Relaxed structures from a DFT study of the C vacancy at the C core of the basal 90° Shockley partial in SiC (P63mc)

They can include metastable forms and reference structures, such as a clean host or a free molecule. Learned potentials proposed many of the starting structures, and made any amorphous part.

The defect in the dipole's cell (C447Si448, charge +1, net moment 1 μB), relaxed in r2SCAN:
895
Lattice="19.5527 -20.1928 -1.5565 17.7566 20.1928 1.5522 0 0 12.3107" pbc="T T T"
C 17.58 -17.965 -0.021
Si 19.369 -17.34 -0.019
C 19.454 -15.448 -0.017
Si 15.938 -14.798 -0.015
Si 21.241 -14.819 -0.017
C 15.971 -12.908 -0.013
C 21.284 -12.918 -0.015
Si 14.206 -12.281 -0.012
Si 19.512 -12.287 -0.014
Si 24.851 -12.305 -0.018
C 14.207 -10.407 -0.01
C 19.522 -10.395 -0.011
C 24.866 -10.395 -0.012
Si 12.433 -9.8 -0.012
Si 17.745 -9.768 -0.009
Si 23.085 -9.752 -0.011
Si 28.434 -9.76 -0.012
C 12.418 -7.926 -0.016
C 17.724 -7.875 -0.006
C 23.078 -7.843 -0.007
C 28.445 -7.831 -0.007
Si 8.886 -7.348 -0.026
Si 14.179 -7.293 -0.006
Si 19.493 -7.241 -0.006
Si 24.86 -7.196 -0.007
Si 30.238 -7.206 -0.016
C 8.897 -5.482 -0.049
C 14.137 -5.415 0
C 19.438 -5.351 -0.003
C 24.831 -5.284 -0.001
C 30.265 -5.289 -0.021
Si 10.662 -4.898 -0.016
Si 5.425 -4.787 -0.025
Si 15.879 -4.752 0
Si 21.203 -4.705 -0.006
Si 32.086 -4.69 -0.014
Si 26.621 -4.617 0.032
C 10.679 -3.07 -0.009
C 5.527 -2.896 -0.017
C 15.766 -2.859 0.01
C 21.083 -2.809 -0.007
C 32.169 -2.784 -0.021
Si 13.979 -2.26 0.016
Si 3.804 -2.226 -0.008
Si 19.263 -2.197 0
Si 24.641 -2.114 0.014
Si 30.379 -2.108 -0.031
C 4.029 -0.333 0.017
C 19.043 -0.312 0.004
C 36.018 -0.303 -0.015
Si 5.869 0.273 0.024
C 26.565 -2.683 0.092
C 13.687 -0.377 0.051
Si 11.83 0.2 0.107
Si 27.167 0.537 0.372
C 8.15 -2.91 1.413
Si 25.075 0.536 1.406
C 20.232 -17.977 1.522
Si 22.036 -17.355 1.523
C 22.118 -15.461 1.523
C 16.806 -15.434 1.522
Si 18.583 -14.808 1.521
Si 23.914 -14.841 1.521
C 13.325 -12.885 1.528
C 18.624 -12.912 1.524
C 23.953 -12.933 1.523
Si 16.857 -12.284 1.525
Si 22.177 -12.29 1.524
C 11.55 -10.414 1.529
C 16.862 -10.401 1.528
C 22.192 -10.391 1.527
C 27.54 -10.407 1.527
Si 9.774 -9.812 1.526
Si 15.088 -9.783 1.529
Si 20.409 -9.76 1.529
Si 25.761 -9.75 1.527
C 9.769 -7.942 1.516
C 15.068 -7.9 1.531
C 20.393 -7.861 1.532
C 25.764 -7.829 1.531
Si 11.541 -7.346 1.528
Si 16.829 -7.26 1.533
Si 22.169 -7.223 1.531
Si 27.552 -7.186 1.536
C 11.522 -5.484 1.532
C 6.287 -5.42 1.513
C 16.775 -5.374 1.537
C 22.12 -5.329 1.534
C 27.56 -5.267 1.548
Si 8.057 -4.854 1.473
Si 13.252 -4.799 1.537
Si 18.529 -4.726 1.536
Si 23.894 -4.674 1.535
Si 29.388 -4.655 1.532
C 2.909 -2.858 1.526
C 18.408 -2.833 1.539
C 23.774 -2.78 1.537
C 29.458 -2.759 1.531
Si 6.429 -2.255 1.499
Si 11.381 -2.337 1.537
Si 16.605 -2.218 1.547
Si 21.937 -2.173 1.536
Si 33.123 -2.174 1.522
C 6.792 -0.394 1.534
C 1.357 -0.312 1.536
C 21.685 -0.291 1.533
C 33.365 -0.281 1.495
Si 3.162 0.313 1.537
Si 19.885 0.329 1.544
Si 35.166 0.336 1.516
Si 29.927 0.393 1.521
C 8.854 2.05 1.536
C 3.35 2.202 1.536
C 19.717 2.221 1.546
Si 5.168 2.813 1.53
Si 21.463 2.866 1.543
Si 31.857 2.892 1.54
C 10.655 4.62 1.547
C 5.242 4.707 1.533
C 16.055 4.706 1.548
C 21.39 4.752 1.547
C 31.92 4.778 1.54
Si 7.049 5.313 1.52
Si 12.446 5.293 1.548
Si 17.829 5.353 1.546
Si 28.423 5.455 1.548
C 7.075 7.231 1.533
C 12.433 7.21 1.546
C 17.793 7.249 1.545
C 23.116 7.286 1.549
C 28.424 7.321 1.544
Si 10.65 7.851 1.543
Si 16.007 7.866 1.546
Si 21.34 7.891 1.546
Si 26.649 7.914 1.55
C 10.657 9.769 1.545
C 16.007 9.762 1.545
C 21.332 9.772 1.544
C 26.644 9.778 1.541
Si 14.23 10.4 1.545
Si 19.56 10.4 1.543
Si 24.869 10.387 1.541
C 14.256 12.307 1.546
C 19.581 12.294 1.542
C 24.872 12.261 1.535
Si 16.045 12.93 1.545
Si 21.356 12.909 1.538
C 16.105 14.825 1.545
C 21.407 14.795 1.538
Si 17.9 15.453 1.543
C 18.017 17.35 1.545
Si 16.264 17.995 1.544
C 13.159 -2.905 1.553
Si 27.663 -2.092 1.607
C 10.902 -0.487 1.621
C 16.36 -0.334 1.561
Si 14.525 0.275 1.585
C 14.36 2.167 1.559
C 30.082 2.287 1.556
C 24.907 2.388 1.553
Si 10.69 2.698 1.553
Si 16.138 2.816 1.552
Si 26.659 2.991 1.603
C 26.661 4.847 1.574
Si 23.142 5.405 1.553
C 28.156 -0.239 1.736
Si 8.806 0.141 1.864
C 8.898 -5.472 3.035
C 5.545 -2.89 3.04
Si 8.935 -2.594 3.019
Si 24.682 -2.118 3.046
C 24.405 -0.235 3.002
C 30.822 -0.249 3.012
Si 32.566 0.36 3.047
Si 7.898 2.779 3.039
C 17.575 -17.964 3.058
Si 19.365 -17.339 3.058
C 19.451 -15.447 3.061
Si 15.948 -14.784 3.063
Si 21.238 -14.818 3.06
C 15.977 -12.9 3.065
C 21.282 -12.917 3.063
Si 14.209 -12.283 3.068
Si 19.51 -12.287 3.064
Si 24.851 -12.302 3.062
C 14.209 -10.41 3.069
C 19.521 -10.395 3.067
C 24.866 -10.393 3.066
Si 12.436 -9.806 3.068
Si 17.744 -9.769 3.068
Si 23.084 -9.751 3.067
Si 28.434 -9.757 3.068
C 12.424 -7.937 3.065
C 17.723 -7.876 3.071
C 23.078 -7.842 3.07
C 28.445 -7.829 3.076
Si 8.889 -7.35 3.05
Si 14.181 -7.294 3.069
Si 19.492 -7.242 3.071
Si 24.861 -7.196 3.07
Si 30.238 -7.205 3.076
C 14.139 -5.415 3.072
C 19.436 -5.352 3.074
C 24.834 -5.287 3.071
C 30.267 -5.289 3.083
Si 10.668 -4.9 3.073
Si 5.431 -4.785 3.052
Si 15.88 -4.751 3.076
Si 21.201 -4.706 3.073
Si 32.093 -4.697 3.072
Si 26.624 -4.619 3.076
C 10.661 -3.013 3.102
C 15.766 -2.857 3.083
C 21.077 -2.814 3.073
C 32.188 -2.802 3.074
C 26.572 -2.687 3.079
Si 13.976 -2.257 3.093
Si 3.813 -2.227 3.055
Si 19.261 -2.199 3.077
Si 30.416 -2.112 3.067
C 13.64 -0.38 3.134
C 4.038 -0.332 3.061
C 19.032 -0.315 3.074
C 36.01 -0.301 3.065
Si 0.511 0.325 3.077
Si 5.854 0.278 3.057
Si 17.229 0.309 3.086
Si 22.549 0.361 3.051
C 11.631 2.09 3.104
C 6.062 2.165 3.064
C 17.058 2.202 3.086
C 22.349 2.249 3.084
C 32.71 2.254 3.072
C 27.524 2.376 3.149
Si 13.432 2.767 3.098
Si 18.816 2.843 3.082
Si 24.066 2.93 3.103
Si 34.484 2.87 3.07
Si 29.275 2.997 3.091
C 7.941 4.672 3.058
C 13.36 4.667 3.089
C 18.733 4.73 3.084
C 24.026 4.803 3.102
C 29.298 4.85 3.082
Si 9.751 5.282 3.08
Si 15.145 5.328 3.087
Si 20.494 5.375 3.084
Si 25.779 5.445 3.108
Si 31.069 5.433 3.08
C 9.756 7.207 3.083
C 15.115 7.233 3.085
C 20.46 7.265 3.084
C 25.768 7.313 3.092
Si 7.976 7.867 3.077
Si 13.328 7.855 3.084
Si 18.68 7.879 3.083
Si 23.992 7.906 3.087
Si 29.31 7.914 3.083
C 13.331 9.763 3.084
C 18.674 9.768 3.082
C 23.986 9.776 3.081
Si 11.554 10.418 3.084
Si 16.9 10.4 3.082
Si 22.216 10.399 3.08
C 11.572 12.342 3.086
C 16.926 12.299 3.082
C 22.23 12.287 3.077
Si 18.707 12.923 3.08
Si 24.004 12.884 3.072
Si 13.37 12.951 3.083
C 18.767 14.814 3.08
C 13.418 14.851 3.083
Si 20.551 15.439 3.076
Si 15.229 15.468 3.082
C 15.337 17.366 3.081
Si 18.924 17.985 3.082
Si 11.731 0.186 3.192
Si 27.874 0.563 3.443
Si 8.442 0.229 4.375
C 8.08 -3.007 4.548
Si 29.97 0.538 4.47
C 8.799 2.111 4.547
C 20.232 -17.976 4.594
Si 22.033 -17.354 4.596
C 22.116 -15.46 4.597
C 16.803 -15.436 4.601
Si 18.582 -14.809 4.601
Si 23.913 -14.84 4.596
C 13.322 -12.893 4.607
C 18.623 -12.913 4.603
C 23.951 -12.932 4.599
Si 16.857 -12.284 4.605
Si 22.176 -12.29 4.601
C 11.552 -10.415 4.607
C 16.862 -10.4 4.608
C 22.191 -10.391 4.605
C 27.539 -10.405 4.605
Si 9.776 -9.815 4.602
Si 15.088 -9.781 4.608
Si 20.41 -9.759 4.606
Si 25.761 -9.748 4.606
C 9.772 -7.947 4.59
C 15.067 -7.897 4.609
C 20.395 -7.859 4.609
C 25.763 -7.827 4.61
Si 11.543 -7.348 4.603
Si 16.829 -7.26 4.61
Si 22.172 -7.22 4.609
Si 27.547 -7.176 4.615
C 11.531 -5.486 4.608
C 6.268 -5.447 4.59
C 16.776 -5.374 4.614
C 22.127 -5.323 4.611
C 27.537 -5.242 4.626
Si 8.033 -4.895 4.584
Si 13.27 -4.814 4.619
Si 18.53 -4.727 4.614
Si 23.905 -4.666 4.608
Si 29.343 -4.604 4.609
C 2.916 -2.853 4.597
C 13.207 -2.932 4.635
C 18.41 -2.834 4.616
C 23.808 -2.764 4.6
C 29.34 -2.63 4.604
Si 6.397 -2.275 4.589
Si 16.611 -2.22 4.621
Si 21.948 -2.171 4.605
Si 33.134 -2.175 4.603
C 6.668 -0.386 4.608
C 1.386 -0.312 4.615
C 16.384 -0.335 4.622
C 21.686 -0.291 4.581
C 33.366 -0.283 4.601
Si 3.211 0.307 4.627
Si 14.569 0.281 4.637
Si 19.883 0.328 4.603
Si 35.164 0.338 4.607
Si 25.114 0.388 4.601
C 3.368 2.196 4.619
C 14.383 2.173 4.628
C 19.712 2.221 4.62
C 24.953 2.286 4.634
C 30.139 2.389 4.619
Si 10.685 2.697 4.622
Si 5.19 2.798 4.622
Si 16.151 2.821 4.625
Si 21.456 2.866 4.619
Si 31.89 2.934 4.614
C 10.652 4.623 4.624
C 5.25 4.699 4.617
C 16.063 4.71 4.624
C 21.387 4.753 4.623
C 26.659 4.834 4.65
C 31.939 4.806 4.616
Si 7.052 5.317 4.61
Si 12.449 5.296 4.626
Si 17.834 5.356 4.623
Si 23.136 5.418 4.628
Si 28.423 5.445 4.631
C 7.076 7.235 4.616
C 12.433 7.214 4.624
C 17.796 7.252 4.622
C 23.112 7.294 4.625
C 28.424 7.314 4.624
Si 10.652 7.857 4.621
Si 16.01 7.869 4.622
Si 21.338 7.894 4.622
Si 26.65 7.912 4.628
C 10.658 9.773 4.622
C 16.008 9.765 4.621
C 21.33 9.774 4.619
C 26.644 9.776 4.619
Si 14.23 10.403 4.621
Si 19.56 10.402 4.62
Si 24.87 10.386 4.618
C 14.256 12.311 4.622
C 19.582 12.295 4.618
C 24.873 12.264 4.611
Si 16.045 12.931 4.621
Si 21.357 12.911 4.616
C 16.105 14.826 4.62
C 21.412 14.799 4.612
Si 17.901 15.455 4.619
C 18.017 17.353 4.62
Si 16.262 17.996 4.621
Si 11.457 -2.386 4.674
Si 27.38 -2.063 4.674
Si 26.665 2.972 4.676
C 26.891 -0.232 4.799
C 11.03 -0.562 4.872
C 9.523 -0.567 5.588
Si 9.002 -2.389 6.031
C 17.579 -17.966 6.132
Si 19.367 -17.341 6.134
C 19.453 -15.448 6.138
Si 15.938 -14.798 6.14
Si 21.239 -14.819 6.137
C 15.971 -12.908 6.143
C 21.283 -12.918 6.14
Si 14.207 -12.282 6.144
Si 19.511 -12.287 6.142
Si 24.851 -12.303 6.138
C 14.208 -10.409 6.146
C 19.522 -10.395 6.145
C 24.866 -10.394 6.143
Si 12.434 -9.803 6.147
Si 17.745 -9.768 6.146
Si 23.084 -9.752 6.144
Si 28.434 -9.758 6.144
C 12.421 -7.931 6.148
C 17.724 -7.875 6.148
C 23.078 -7.842 6.148
C 28.445 -7.83 6.149
Si 8.89 -7.365 6.129
Si 19.493 -7.241 6.149
Si 24.86 -7.195 6.149
Si 30.238 -7.205 6.14
C 8.903 -5.511 6.109
C 30.265 -5.288 6.134
Si 5.417 -4.804 6.129
Si 21.204 -4.705 6.149
Si 32.087 -4.69 6.141
C 5.511 -2.915 6.113
C 21.085 -2.81 6.146
C 32.169 -2.784 6.134
Si 3.805 -2.23 6.144
Si 30.379 -2.108 6.124
C 24.227 -0.259 6.105
C 36.023 -0.303 6.136
C 30.645 -0.217 6.076
Si 0.512 0.325 6.145
Si 22.482 0.352 6.132
Si 32.499 0.37 6.119
Si 7.948 2.739 6.126
C 7.954 4.655 6.142
Si 14.181 -7.294 6.151
C 14.143 -5.416 6.159
C 19.439 -5.351 6.151
C 24.831 -5.284 6.154
Si 10.662 -4.906 6.155
Si 15.886 -4.754 6.157
Si 26.621 -4.617 6.188
C 10.67 -3.075 6.172
C 15.786 -2.862 6.166
C 26.564 -2.683 6.247
Si 14.009 -2.26 6.175
Si 19.266 -2.198 6.152
Si 24.64 -2.114 6.169
C 13.789 -0.373 6.193
C 4.082 -0.338 6.185
C 19.046 -0.313 6.153
Si 12.005 0.224 6.242
Si 5.953 0.253 6.221
Si 17.233 0.309 6.166
C 6.1 2.147 6.169
C 11.686 2.116 6.157
C 17.058 2.202 6.167
C 22.338 2.248 6.155
C 32.698 2.255 6.15
C 27.511 2.354 6.228
Si 13.463 2.793 6.164
Si 18.818 2.841 6.162
Si 24.06 2.934 6.156
Si 29.266 2.944 6.174
Si 34.48 2.867 6.15
C 13.378 4.686 6.164
C 18.734 4.729 6.162
C 24.023 4.805 6.16
C 29.291 4.818 6.168
Si 9.757 5.29 6.158
Si 15.157 5.338 6.162
Si 20.496 5.374 6.162
Si 25.779 5.442 6.182
Si 31.062 5.421 6.158
C 9.757 7.214 6.16
C 15.121 7.239 6.162
C 20.461 7.265 6.161
C 25.767 7.311 6.169
Si 7.977 7.871 6.156
Si 13.333 7.86 6.161
Si 18.681 7.88 6.161
Si 23.992 7.904 6.164
Si 29.31 7.914 6.161
C 13.334 9.765 6.16
C 18.674 9.768 6.159
C 23.985 9.774 6.157
Si 11.556 10.415 6.162
Si 16.9 10.4 6.16
Si 22.213 10.394 6.158
C 11.578 12.332 6.164
C 16.925 12.3 6.159
C 22.224 12.278 6.155
Si 13.373 12.948 6.163
Si 18.707 12.923 6.157
Si 23.995 12.869 6.151
C 13.424 14.848 6.164
C 18.767 14.815 6.155
Si 20.553 15.44 6.152
Si 15.232 15.467 6.161
C 15.344 17.365 6.161
Si 18.93 17.985 6.157
Si 27.166 0.537 6.527
Si 9.432 0.216 7.379
C 8.081 -3.032 7.54
Si 8.037 -4.88 7.628
C 33.366 -0.282 7.648
Si 25.074 0.536 7.561
C 8.972 2.103 7.594
C 20.229 -17.978 7.673
Si 22.032 -17.356 7.673
C 22.116 -15.461 7.675
C 16.806 -15.434 7.678
Si 18.583 -14.808 7.676
Si 23.914 -14.842 7.671
C 13.326 -12.886 7.683
C 18.624 -12.913 7.68
C 23.952 -12.934 7.676
Si 16.857 -12.285 7.681
Si 22.177 -12.291 7.679
C 11.55 -10.416 7.686
C 16.863 -10.401 7.684
C 22.192 -10.392 7.683
C 27.54 -10.409 7.683
Si 9.775 -9.814 7.684
Si 15.089 -9.784 7.685
Si 20.41 -9.761 7.684
Si 25.762 -9.751 7.683
C 9.771 -7.947 7.675
C 15.07 -7.901 7.687
C 20.393 -7.861 7.687
C 25.764 -7.83 7.687
Si 11.539 -7.339 7.69
Si 16.831 -7.261 7.689
Si 22.17 -7.224 7.687
Si 27.552 -7.186 7.692
C 6.264 -5.451 7.667
C 11.522 -5.478 7.697
C 16.78 -5.376 7.693
C 22.12 -5.329 7.69
C 27.56 -5.267 7.703
Si 13.255 -4.799 7.695
Si 18.534 -4.727 7.692
Si 23.894 -4.674 7.691
Si 29.388 -4.655 7.688
C 2.904 -2.865 7.677
C 13.183 -2.906 7.708
C 18.419 -2.834 7.694
C 23.774 -2.78 7.693
C 29.458 -2.759 7.687
Si 6.38 -2.354 7.665
Si 11.417 -2.321 7.703
Si 16.622 -2.219 7.703
Si 21.936 -2.173 7.691
Si 33.124 -2.174 7.676
C 1.357 -0.314 7.683
C 16.395 -0.334 7.718
C 21.683 -0.291 7.689
Si 3.162 0.308 7.689
Si 14.585 0.283 7.743
Si 19.882 0.328 7.7
Si 35.166 0.336 7.667
Si 29.927 0.393 7.677
C 3.353 2.198 7.688
C 14.378 2.175 7.716
C 19.715 2.221 7.702
C 30.082 2.287 7.712
C 24.906 2.388 7.708
Si 5.177 2.804 7.685
Si 10.756 2.764 7.688
Si 16.149 2.822 7.708
Si 21.461 2.866 7.698
Si 31.857 2.891 7.695
C 5.246 4.702 7.687
C 10.687 4.662 7.697
C 16.063 4.712 7.703
C 21.39 4.751 7.703
C 26.661 4.847 7.73
C 31.92 4.777 7.696
Si 7.051 5.315 7.677
Si 12.468 5.318 7.703
Si 17.834 5.356 7.702
Si 23.142 5.405 7.708
Si 28.423 5.455 7.703
C 7.076 7.233 7.691
C 12.442 7.226 7.701
C 17.796 7.252 7.7
C 23.116 7.285 7.704
C 28.424 7.32 7.699
Si 10.654 7.856 7.7
Si 16.011 7.87 7.701
Si 21.339 7.889 7.7
Si 26.65 7.913 7.705
C 10.659 9.773 7.701
C 16.008 9.765 7.7
C 21.33 9.769 7.697
C 26.645 9.777 7.697
Si 14.231 10.402 7.701
Si 19.559 10.398 7.698
Si 24.868 10.383 7.696
C 14.256 12.309 7.702
C 19.578 12.291 7.696
C 24.87 12.255 7.689
Si 16.045 12.93 7.699
Si 21.352 12.904 7.694
C 16.106 14.825 7.699
C 21.401 14.789 7.689
Si 17.901 15.453 7.696
C 18.02 17.35 7.695
Si 16.266 17.995 7.696
Si 27.663 -2.092 7.762
C 11.173 -0.429 7.762
Si 26.659 2.99 7.758
C 6.743 -0.515 7.85
C 28.156 -0.239 7.891
C 8.24 -0.518 8.566
Si 8.818 -2.34 9.082
Si 7.935 2.725 9.146
C 17.576 -17.965 9.213
Si 19.365 -17.34 9.213
C 19.452 -15.448 9.215
Si 15.949 -14.785 9.219
Si 21.238 -14.819 9.214
C 15.978 -12.9 9.221
C 21.282 -12.918 9.217
Si 14.209 -12.283 9.224
Si 19.511 -12.287 9.219
Si 24.854 -12.31 9.215
C 14.209 -10.41 9.225
C 19.522 -10.396 9.223
C 24.869 -10.398 9.221
Si 12.436 -9.804 9.224
Si 17.744 -9.769 9.224
Si 23.086 -9.754 9.222
Si 28.434 -9.759 9.224
C 12.425 -7.935 9.222
C 17.723 -7.876 9.228
C 23.079 -7.843 9.225
C 28.445 -7.831 9.231
Si 8.886 -7.344 9.207
Si 14.182 -7.295 9.224
Si 19.492 -7.242 9.227
Si 24.861 -7.197 9.226
Si 30.238 -7.206 9.232
C 8.885 -5.482 9.187
C 14.145 -5.418 9.225
C 19.437 -5.352 9.231
C 24.834 -5.287 9.227
C 30.267 -5.289 9.239
Si 5.415 -4.812 9.214
Si 10.627 -4.843 9.21
Si 15.885 -4.752 9.232
Si 21.202 -4.707 9.229
Si 32.093 -4.697 9.227
Si 26.624 -4.619 9.232
C 10.584 -2.952 9.218
C 5.506 -2.933 9.213
C 15.783 -2.859 9.238
C 21.079 -2.814 9.23
C 32.189 -2.803 9.229
C 26.572 -2.687 9.234
Si 14.001 -2.255 9.245
Si 3.792 -2.242 9.217
Si 19.263 -2.199 9.236
Si 24.681 -2.118 9.201
Si 30.417 -2.112 9.223
C 3.973 -0.344 9.234
C 19.034 -0.315 9.237
C 36.005 -0.302 9.216
C 24.404 -0.236 9.158
C 30.823 -0.25 9.166
Si 5.76 0.245 9.249
Si 0.504 0.323 9.227
Si 22.547 0.361 9.207
Si 32.567 0.359 9.201
C 6.064 2.136 9.206
C 17.057 2.202 9.248
C 22.347 2.248 9.239
C 32.711 2.253 9.227
Si 18.816 2.843 9.241
Si 34.485 2.869 9.224
Si 29.275 2.996 9.247
C 7.952 4.64 9.196
C 13.372 4.679 9.244
C 18.733 4.73 9.241
C 29.298 4.849 9.237
Si 9.756 5.28 9.231
Si 15.153 5.335 9.244
Si 20.495 5.375 9.241
Si 31.069 5.432 9.235
C 9.756 7.206 9.237
C 15.119 7.237 9.241
C 20.46 7.265 9.239
C 25.768 7.312 9.248
Si 7.977 7.864 9.233
Si 13.331 7.859 9.242
Si 18.68 7.879 9.239
Si 23.992 7.904 9.243
Si 29.31 7.912 9.239
C 13.332 9.765 9.241
C 18.673 9.767 9.238
C 23.984 9.773 9.236
Si 11.554 10.419 9.241
Si 16.899 10.399 9.239
Si 22.212 10.393 9.236
C 11.572 12.342 9.242
C 16.924 12.298 9.238
C 22.221 12.275 9.232
Si 18.704 12.92 9.236
Si 23.993 12.87 9.228
Si 13.371 12.951 9.239
C 18.763 14.811 9.234
C 13.419 14.851 9.238
Si 20.547 15.432 9.23
Si 15.229 15.467 9.237
C 15.338 17.366 9.234
Si 18.922 17.983 9.234
C 13.72 -0.373 9.293
Si 11.874 0.216 9.325
Si 17.233 0.309 9.254
C 11.661 2.114 9.257
C 27.524 2.376 9.304
Si 13.449 2.784 9.257
Si 24.065 2.93 9.258
C 24.026 4.803 9.258
Si 25.779 5.444 9.264
Si 27.875 0.563 9.598
Si 8.319 0.22 10.352
Si 29.971 0.538 10.625
Si 22.032 -17.353 10.75
Si 23.913 -14.841 10.748
C 9.768 -7.94 10.749
Si 11.536 -7.333 10.75
C 11.519 -5.467 10.743
Si 8.026 -4.863 10.716
C 8.06 -3.002 10.67
Si 6.383 -2.286 10.746
C 21.686 -0.291 10.739
C 8.783 2.063 10.694
C 20.23 -17.977 10.751
C 22.116 -15.46 10.751
C 16.804 -15.436 10.757
Si 18.583 -14.81 10.756
C 13.322 -12.892 10.762
C 18.624 -12.914 10.759
C 23.952 -12.934 10.753
Si 16.857 -12.284 10.761
Si 22.177 -12.291 10.756
C 11.55 -10.413 10.762
C 16.862 -10.4 10.763
C 22.192 -10.392 10.76
C 27.54 -10.411 10.759
Si 9.774 -9.809 10.759
Si 15.088 -9.781 10.763
Si 20.411 -9.76 10.762
Si 25.762 -9.752 10.76
C 15.067 -7.897 10.765
C 20.395 -7.859 10.765
C 25.763 -7.829 10.765
Si 16.829 -7.26 10.767
Si 22.172 -7.221 10.765
Si 27.547 -7.177 10.77
C 6.265 -5.452 10.751
C 16.775 -5.374 10.771
C 22.127 -5.324 10.767
C 27.537 -5.243 10.782
Si 13.266 -4.816 10.763
Si 18.53 -4.727 10.771
Si 23.905 -4.667 10.764
Si 29.343 -4.604 10.764
C 2.907 -2.861 10.763
C 13.211 -2.94 10.77
C 18.408 -2.834 10.775
C 23.808 -2.764 10.756
C 29.341 -2.63 10.759
Si 11.46 -2.404 10.772
Si 16.609 -2.219 10.783
Si 21.948 -2.171 10.762
Si 33.134 -2.175 10.759
Si 27.38 -2.063 10.829
C 6.593 -0.396 10.786
C 1.354 -0.314 10.773
C 16.378 -0.335 10.798
C 33.366 -0.283 10.756
Si 3.16 0.306 10.783
Si 14.558 0.28 10.821
Si 19.884 0.328 10.764
Si 35.164 0.337 10.762
Si 25.115 0.388 10.756
C 3.357 2.196 10.768
C 14.374 2.172 10.797
C 19.712 2.221 10.778
C 24.953 2.286 10.789
C 30.14 2.389 10.775
Si 10.667 2.675 10.769
Si 5.183 2.799 10.759
Si 16.146 2.82 10.788
Si 21.456 2.866 10.776
Si 31.891 2.934 10.769
Si 26.665 2.972 10.831
C 10.646 4.608 10.776
C 5.248 4.696 10.763
C 16.061 4.709 10.782
C 21.387 4.753 10.779
C 26.659 4.833 10.805
C 31.94 4.806 10.772
Si 7.059 5.288 10.757
Si 12.443 5.289 10.78
Si 17.832 5.355 10.78
Si 23.136 5.418 10.784
Si 28.423 5.444 10.787
C 7.08 7.216 10.769
C 12.431 7.209 10.778
C 17.795 7.251 10.779
C 23.112 7.294 10.781
C 28.424 7.313 10.78
Si 10.65 7.851 10.778
Si 16.01 7.868 10.78
Si 21.337 7.892 10.779
Si 26.65 7.913 10.784
C 10.657 9.769 10.779
C 16.007 9.764 10.778
C 21.329 9.771 10.776
C 26.644 9.776 10.776
Si 14.23 10.402 10.779
Si 19.558 10.398 10.776
Si 24.869 10.386 10.774
C 14.255 12.31 10.779
C 19.576 12.29 10.775
C 24.87 12.259 10.768
Si 16.045 12.93 10.777
Si 21.35 12.901 10.772
C 16.104 14.825 10.776
C 21.397 14.784 10.769
Si 17.9 15.453 10.774
C 18.016 17.351 10.774
Si 16.261 17.995 10.775
C 11.054 -0.57 10.896
C 26.891 -0.231 10.954
C 9.593 -0.723 11.232
Si 9.035 -2.348 12.099
C 30.645 -0.217 12.232
C 24.229 -0.26 12.261
Si 0.503 0.325 12.307
Si 17.226 0.309 12.331
Si 22.485 0.352 12.288
Si 32.5 0.369 12.275
C 11.629 2.091 12.326
C 6.059 2.154 12.309
C 17.056 2.201 12.326
C 22.34 2.248 12.31
C 32.699 2.255 12.306
Si 7.908 2.684 12.279
Si 13.429 2.773 12.326
Si 18.816 2.84 12.32
Si 24.061 2.935 12.312
Si 29.266 2.944 12.33
Si 34.481 2.866 12.306
C 7.951 4.617 12.303
C 13.36 4.669 12.321
C 18.733 4.728 12.319
C 24.023 4.805 12.316
C 29.291 4.818 12.323
Si 9.748 5.266 12.313
Si 15.145 5.329 12.319
Si 20.495 5.374 12.319
Si 25.779 5.442 12.337
Si 31.062 5.421 12.313
C 9.754 7.198 12.315
C 15.116 7.232 12.317
C 20.46 7.264 12.318
C 25.767 7.311 12.324
Si 7.977 7.863 12.309
Si 13.328 7.852 12.317
Si 18.68 7.878 12.318
Si 23.992 7.905 12.32
Si 29.309 7.915 12.316
C 13.333 9.759 12.317
C 18.674 9.767 12.316
C 23.985 9.775 12.314
Si 11.556 10.412 12.317
Si 16.899 10.399 12.317
Si 22.212 10.394 12.314
C 11.578 12.33 12.319
C 16.924 12.298 12.316
C 22.222 12.276 12.311
Si 13.373 12.948 12.319
Si 18.705 12.921 12.314
Si 23.994 12.872 12.307
C 13.424 14.847 12.32
C 18.764 14.813 12.313
Si 20.549 15.435 12.31
Si 15.232 15.466 12.316
C 15.344 17.365 12.316
Si 18.922 17.983 12.317
C 27.511 2.354 12.383
